Relaxed structures from a DFT study of NEt3 adsorbed on amorphous Si3N4 with 4.3 NH2 and 4.3 NH per nm²

They can include metastable forms and reference structures, such as a clean host or a free molecule. Learned potentials proposed many of the starting structures, and made any amorphous part.

A slab (C6H43N47Si31), relaxed in r2SCAN+rVV10 with the first 39 atoms held:
127
Lattice="10.7284 0 0 0.5929 10.8538 0 0 0 30" pbc="T T F"
H 2.188 4.547 5
H 5.754 2.33 5.18
H 10.494 4.261 5.169
H 3.997 7.335 5.398
H 6.981 8.052 5.417
H 3.483 2.948 5.589
H 6.258 10.457 5.727
H 5.228 4.859 5.786
Si 1.007 4.577 5.898
H 1.956 8.568 6.009
H 10.335 1.802 6.179
N 3.734 6.919 6.282
Si 5.192 1.868 6.478
N 3.711 2.662 6.536
N 8.811 6.255 6.483
H 2.967 10.382 6.474
N 5.474 0.144 6.553
H 8.732 0.884 6.606
H 11.187 8.916 6.608
N 0.959 6.191 6.706
Si 7.428 7.49 6.714
N 8.138 0.096 6.828
Si 4.791 5.75 6.882
Si 2.231 7.385 6.867
N 10.335 8.554 7.019
N 1.193 3.546 7.276
Si 10.277 6.88 7.401
N 3.258 10.443 7.433
Si 10.619 2.415 7.501
N 6.178 6.616 7.522
Si 6.697 0.455 7.707
N 6.376 2.136 7.84
Si 2.889 3.427 7.774
Si 9.291 9.658 7.783
Si 8.696 4.95 7.914
N 7.897 8.588 7.904
N 9.094 3.269 7.985
N 3.942 4.813 8.137
N 2.371 7.853 8.543
Si 2.262 0.794 8.617
N 0.54 1.14 8.563
Si 3.486 9.26 8.629
Si 7.495 3.03 8.838
N 9.802 5.961 8.787
N 7.274 4.741 8.89
N 3.076 2.262 8.998
N 4.98 8.624 8.997
Si 6.638 8.916 9.039
Si 6.426 6.202 9.218
N 7.101 10.53 9.34
N 9.645 10.524 9.312
Si 3.918 5.098 9.822
N 3.425 10.558 9.809
Si 10.522 0.273 9.897
Si 1.964 7.066 10.101
N 7.035 7.593 10.104
N 5.014 6.281 10.248
N 2.292 5.344 10.27
Si 10.033 5.744 10.45
N 7.784 2.466 10.461
Si 8.424 10.338 10.504
Si 3.65 2.447 10.623
N 4.632 3.792 10.6
Si 4.707 7.943 10.616
N 0.961 9.69 10.615
N 10.526 4.115 10.831
N 11.11 7.053 10.761
N 3.036 7.994 11.137
N 4.738 1.269 11.24
N 10.474 1.359 11.272
Si 9.429 2.779 11.278
Si 4.378 10.705 11.264
Si 1.464 4.261 11.396
Si 10.638 8.576 11.419
N 8.963 8.867 11.37
Si 6.445 1.775 11.542
H 5.069 4.042 11.478
N 8.718 6.023 11.51
N 2.221 2.694 11.584
Si 7.917 7.515 11.557
N 5.257 9.278 11.589
Si 2.148 9.366 11.831
N 7.381 0.39 11.887
Si 1.265 1.396 12.225
H 8.591 5.33 12.24
N 2.941 10.832 12.317
H 5.798 9.109 12.432
H 7.835 10.664 12.702
N 6.198 2.815 12.877
N 8.996 3.209 12.91
N 0.872 8.793 12.876
N 1.596 4.967 12.964
N 7.061 7.671 13.046
H 1.206 5.891 13.085
H 6.867 3.505 13.18
H 5.31 2.841 13.35
H 6.47 6.904 13.341
H 8.527 2.466 13.417
H 9.837 3.436 13.432
H 1.021 8.055 13.549
H 1.349 4.364 13.739
N 0.774 1.811 13.838
H 7.612 8.016 13.841
H 10.688 1.295 14.148
H 9.665 6.654 14.28
H 9.4 10.321 14.28
H 1.512 1.645 14.512
H 7.761 10.694 14.796
C 8.72 10.293 15.138
H 10.584 8.743 15.243
H 5.826 8.892 15.207
C 9.809 6.749 15.359
N 8.529 8.879 15.469
H 10.764 6.287 15.622
C 9.797 8.211 15.78
H 8.774 1.358 15.893
H 9.023 6.172 15.851
C 6.161 9.202 16.199
H 6.148 10.292 16.236
C 8.668 0.332 16.254
C 7.535 8.635 16.515
H 7.456 7.551 16.629
H 10.242 10.85 16.597
H 10.03 8.293 16.855
H 5.438 8.842 16.932
H 7.998 0.359 17.116
H 7.883 9.02 17.49

A slab (C6H43N47Si31), relaxed in r2SCAN+rVV10 with the first 39 atoms held:
127
Lattice="10.7284 0 0 0.5929 10.8538 0 0 0 30" pbc="T T F"
H 2.188 4.547 5
H 5.754 2.33 5.18
H 10.494 4.261 5.169
H 3.997 7.335 5.398
H 6.981 8.052 5.417
H 3.483 2.948 5.589
H 6.258 10.457 5.727
H 5.228 4.859 5.786
Si 1.007 4.577 5.898
H 1.956 8.568 6.009
H 10.335 1.802 6.179
N 3.734 6.919 6.282
Si 5.192 1.868 6.478
N 3.711 2.662 6.536
N 8.811 6.255 6.483
H 2.967 10.382 6.474
N 5.474 0.144 6.553
H 8.732 0.884 6.606
H 11.187 8.916 6.608
N 0.959 6.191 6.706
Si 7.428 7.49 6.714
N 8.138 0.096 6.828
Si 4.791 5.75 6.882
Si 2.231 7.385 6.867
N 10.335 8.554 7.019
N 1.193 3.546 7.276
Si 10.277 6.88 7.401
N 3.258 10.443 7.433
Si 10.619 2.415 7.501
N 6.178 6.616 7.522
Si 6.697 0.455 7.707
N 6.376 2.136 7.84
Si 2.889 3.427 7.774
Si 9.291 9.658 7.783
Si 8.696 4.95 7.914
N 7.897 8.588 7.904
N 9.094 3.269 7.985
N 3.942 4.813 8.137
N 2.371 7.853 8.543
Si 2.262 0.795 8.617
N 0.539 1.138 8.562
Si 3.485 9.261 8.63
Si 7.496 3.029 8.837
N 9.802 5.961 8.786
N 7.273 4.741 8.891
N 3.077 2.264 9
N 4.979 8.626 8.999
Si 6.638 8.917 9.039
Si 6.423 6.2 9.216
N 7.102 10.53 9.343
N 9.646 10.518 9.315
Si 3.917 5.099 9.821
N 3.425 10.559 9.809
Si 10.524 0.269 9.899
Si 1.963 7.07 10.1
N 7.034 7.589 10.099
N 5.011 6.283 10.248
N 2.293 5.348 10.268
Si 10.04 5.742 10.447
N 7.787 2.458 10.455
Si 8.424 10.335 10.509
Si 3.653 2.448 10.625
N 4.633 3.795 10.604
Si 4.701 7.945 10.615
N 0.963 9.684 10.616
N 10.531 4.109 10.819
N 11.109 7.055 10.756
N 3.032 7.996 11.138
N 4.739 1.267 11.24
N 10.479 1.358 11.269
Si 9.431 2.775 11.272
Si 4.375 10.705 11.266
Si 1.462 4.263 11.39
Si 10.635 8.575 11.421
N 8.958 8.859 11.372
Si 6.45 1.771 11.542
H 5.057 4.057 11.486
N 8.732 6.022 11.514
Si 7.918 7.505 11.543
N 2.224 2.699 11.587
N 5.258 9.276 11.59
Si 2.143 9.367 11.842
N 7.384 0.385 11.893
Si 1.266 1.4 12.227
H 8.59 5.31 12.223
N 2.94 10.833 12.319
H 5.772 9.117 12.451
H 7.864 10.679 12.725
N 6.213 2.802 12.884
N 8.995 3.231 12.89
N 0.857 8.806 12.877
N 1.584 4.99 12.951
H 1.23 5.933 13.038
N 7.033 7.636 13.033
H 6.822 3.57 13.116
H 5.301 2.871 13.303
H 6.381 6.889 13.257
H 8.472 2.535 13.409
H 9.836 3.429 13.424
H 0.967 8.128 13.617
H 1.283 4.415 13.728
H 3.853 7.171 13.662
N 0.768 1.834 13.83
H 7.633 7.775 13.837
H 10.706 1.292 14.158
H 3.576 3.511 14.164
H 1.516 1.73 14.506
H 7.715 5.233 14.532
C 3.898 7.431 14.722
H 4.766 8.072 14.885
H 3.014 8.027 14.961
C 3.699 3.255 15.22
H 3.832 2.174 15.307
N 5.099 5.334 15.341
H 3.039 5.584 15.298
H 5.799 3.404 15.599
C 7.59 5.277 15.616
C 3.916 6.17 15.569
H 2.763 3.513 15.719
H 6.299 6.982 15.716
C 4.897 3.97 15.834
H 7.685 4.264 16.006
C 6.268 5.927 15.993
H 8.418 5.86 16.027
H 3.825 6.419 16.644
H 4.801 3.968 16.938
H 6.143 5.901 17.094

A slab (C6H43N47Si31), relaxed in r2SCAN+rVV10 with the first 39 atoms held:
127
Lattice="10.7284 0 0 0.5929 10.8538 0 0 0 30" pbc="T T F"
H 2.188 4.547 5
H 5.754 2.33 5.18
H 10.494 4.261 5.169
H 3.997 7.335 5.398
H 6.981 8.052 5.417
H 3.483 2.948 5.589
H 6.258 10.457 5.727
H 5.228 4.859 5.786
Si 1.007 4.577 5.898
H 1.956 8.568 6.009
H 10.335 1.802 6.179
N 3.734 6.919 6.282
Si 5.192 1.868 6.478
N 3.711 2.662 6.536
N 8.811 6.255 6.483
H 2.967 10.382 6.474
N 5.474 0.144 6.553
H 8.732 0.884 6.606
H 11.187 8.916 6.608
N 0.959 6.191 6.706
Si 7.428 7.49 6.714
N 8.138 0.096 6.828
Si 4.791 5.75 6.882
Si 2.231 7.385 6.867
N 10.335 8.554 7.019
N 1.193 3.546 7.276
Si 10.277 6.88 7.401
N 3.258 10.443 7.433
Si 10.619 2.415 7.501
N 6.178 6.616 7.522
Si 6.697 0.455 7.707
N 6.376 2.136 7.84
Si 2.889 3.427 7.774
Si 9.291 9.658 7.783
Si 8.696 4.95 7.914
N 7.897 8.588 7.904
N 9.094 3.269 7.985
N 3.942 4.813 8.137
N 2.371 7.853 8.543
Si 2.261 0.794 8.616
N 0.539 1.139 8.564
Si 3.486 9.26 8.629
Si 7.496 3.029 8.838
N 9.804 5.96 8.787
N 7.274 4.74 8.891
N 3.078 2.261 8.996
N 4.979 8.625 8.998
Si 6.638 8.916 9.039
Si 6.426 6.201 9.216
N 7.101 10.53 9.342
N 9.644 10.522 9.315
Si 3.918 5.099 9.822
N 3.423 10.559 9.809
Si 10.522 0.271 9.899
Si 1.963 7.068 10.101
N 7.038 7.591 10.097
N 5.014 6.283 10.248
N 2.293 5.346 10.268
Si 10.036 5.743 10.449
N 7.786 2.46 10.461
Si 8.422 10.337 10.508
Si 3.652 2.448 10.62
N 4.634 3.792 10.596
Si 4.704 7.944 10.616
N 0.96 9.687 10.619
N 10.529 4.113 10.829
N 11.108 7.054 10.762
N 3.034 7.994 11.139
N 4.738 1.269 11.24
N 10.476 1.357 11.273
Si 9.432 2.777 11.276
Si 4.376 10.706 11.264
Si 1.467 4.261 11.394
Si 10.636 8.575 11.425
N 8.959 8.865 11.375
Si 6.445 1.774 11.543
H 5.074 4.037 11.475
N 8.72 6.02 11.507
N 2.223 2.694 11.579
Si 7.915 7.51 11.55
N 5.259 9.279 11.586
Si 2.146 9.365 11.837
N 7.377 0.387 11.897
Si 1.268 1.4 12.225
H 8.581 5.32 12.228
N 2.941 10.832 12.319
H 5.781 9.105 12.439
H 7.804 10.655 12.704
N 6.196 2.83 12.864
N 8.999 3.207 12.908
N 0.868 8.797 12.881
N 1.6 4.969 12.961
N 7.044 7.651 13.03
H 1.22 5.898 13.075
H 6.885 3.49 13.187
H 6.453 6.878 13.31
H 8.551 2.45 13.415
H 5.324 2.832 13.367
H 9.843 3.441 13.423
H 1.005 8.075 13.574
H 1.337 4.373 13.735
N 0.786 1.836 13.833
H 7.582 7.989 13.836
H 10.713 1.314 14.164
H 9.591 6.543 14.246
H 9.456 10.56 14.208
H 1.535 1.704 14.503
H 5.671 8.468 15.204
H 8.513 1.024 15.346
C 9.861 6.583 15.305
H 10.406 8.637 15.345
C 9.378 10.823 15.267
H 10.907 6.281 15.401
N 8.359 8.56 15.637
H 7.335 10.359 15.69
H 10.366 10.702 15.712
H 9.265 5.839 15.835
C 9.692 7.991 15.854
C 8.321 9.986 15.973
H 7.389 6.781 16.076
C 5.933 8.336 16.255
C 7.356 7.82 16.41
H 5.24 7.613 16.688
H 5.776 9.284 16.769
H 9.945 8.01 16.932
H 8.412 10.125 17.068
H 7.633 7.818 17.481

A slab (C6H43N47Si31), relaxed in r2SCAN+rVV10 with the first 39 atoms held:
127
Lattice="10.7284 0 0 0.5929 10.8538 0 0 0 30" pbc="T T F"
H 2.188 4.547 5
H 5.754 2.33 5.18
H 10.494 4.261 5.169
H 3.997 7.335 5.398
H 6.981 8.052 5.417
H 3.483 2.948 5.589
H 6.258 10.457 5.727
H 5.228 4.859 5.786
Si 1.007 4.577 5.898
H 1.956 8.568 6.009
H 10.335 1.802 6.179
N 3.734 6.919 6.282
Si 5.192 1.868 6.478
N 3.711 2.662 6.536
N 8.811 6.255 6.483
H 2.967 10.382 6.474
N 5.474 0.144 6.553
H 8.732 0.884 6.606
H 11.187 8.916 6.608
N 0.959 6.191 6.706
Si 7.428 7.49 6.714
N 8.138 0.096 6.828
Si 4.791 5.75 6.882
Si 2.231 7.385 6.867
N 10.335 8.554 7.019
N 1.193 3.546 7.276
Si 10.277 6.88 7.401
N 3.258 10.443 7.433
Si 10.619 2.415 7.501
N 6.178 6.616 7.522
Si 6.697 0.455 7.707
N 6.376 2.136 7.84
Si 2.889 3.427 7.774
Si 9.291 9.658 7.783
Si 8.696 4.95 7.914
N 7.897 8.588 7.904
N 9.094 3.269 7.985
N 3.942 4.813 8.137
N 2.371 7.853 8.543
Si 2.261 0.795 8.616
N 0.538 1.138 8.562
Si 3.483 9.261 8.63
Si 7.496 3.029 8.838
N 9.803 5.959 8.787
N 7.274 4.74 8.893
N 3.078 2.26 8.995
N 4.978 8.626 8.999
Si 6.637 8.918 9.038
Si 6.423 6.199 9.215
N 7.1 10.531 9.344
N 9.642 10.521 9.315
Si 3.916 5.099 9.822
N 3.425 10.56 9.809
Si 10.523 0.265 9.897
Si 1.96 7.071 10.1
N 7.035 7.59 10.096
N 5.012 6.283 10.25
N 2.29 5.347 10.263
Si 10.041 5.744 10.45
N 7.787 2.461 10.46
Si 8.423 10.336 10.511
Si 3.653 2.446 10.619
N 4.63 3.793 10.597
Si 4.698 7.945 10.614
N 0.964 9.68 10.606
N 10.53 4.113 10.831
N 11.108 7.056 10.758
N 3.033 7.994 11.138
N 4.74 1.268 11.241
N 10.476 1.354 11.27
Si 9.434 2.775 11.274
Si 4.375 10.704 11.264
Si 1.47 4.262 11.39
Si 10.637 8.577 11.43
N 8.957 8.861 11.375
Si 6.448 1.773 11.543
H 5.077 4.03 11.475
N 8.732 6.027 11.516
Si 7.916 7.508 11.54
N 2.221 2.69 11.575
N 5.26 9.276 11.589
Si 2.138 9.364 11.84
N 7.385 0.389 11.899
Si 1.267 1.396 12.222
H 8.563 5.312 12.215
N 2.941 10.829 12.32
H 5.768 9.123 12.454
H 7.845 10.667 12.718
N 6.194 2.846 12.85
N 9.004 3.208 12.906
N 0.859 8.808 12.876
N 1.628 4.955 12.958
N 7.016 7.625 13.026
H 1.308 5.899 13.127
H 6.894 3.487 13.186
H 6.309 6.915 13.181
H 8.56 2.455 13.422
H 5.342 2.815 13.383
H 9.847 3.453 13.417
H 1.395 4.34 13.725
H 0.978 8.159 13.653
N 0.785 1.827 13.834
H 3.461 6.909 13.834
H 7.606 7.664 13.848
H 10.713 1.298 14.16
H 9.866 6.517 14.154
H 1.534 1.677 14.501
H 3.685 8.458 14.653
C 3.699 7.377 14.792
H 1.89 9.97 14.984
H 4.715 7.091 15.076
C 9.751 6.414 15.236
H 9.125 5.539 15.423
H 0.813 5.298 15.553
N 1.327 7.307 15.585
H 9.218 7.288 15.616
H 2.756 5.822 15.904
C 0.379 6.235 15.902
C 2.718 6.913 15.862
H 10.654 8.783 15.988
C 1.832 9.735 16.048
C 0.941 8.53 16.299
H 2.842 9.587 16.432
H 1.409 10.597 16.568
H 3.027 7.27 16.857
H 10.978 6.134 16.997
H 0.903 8.325 17.387
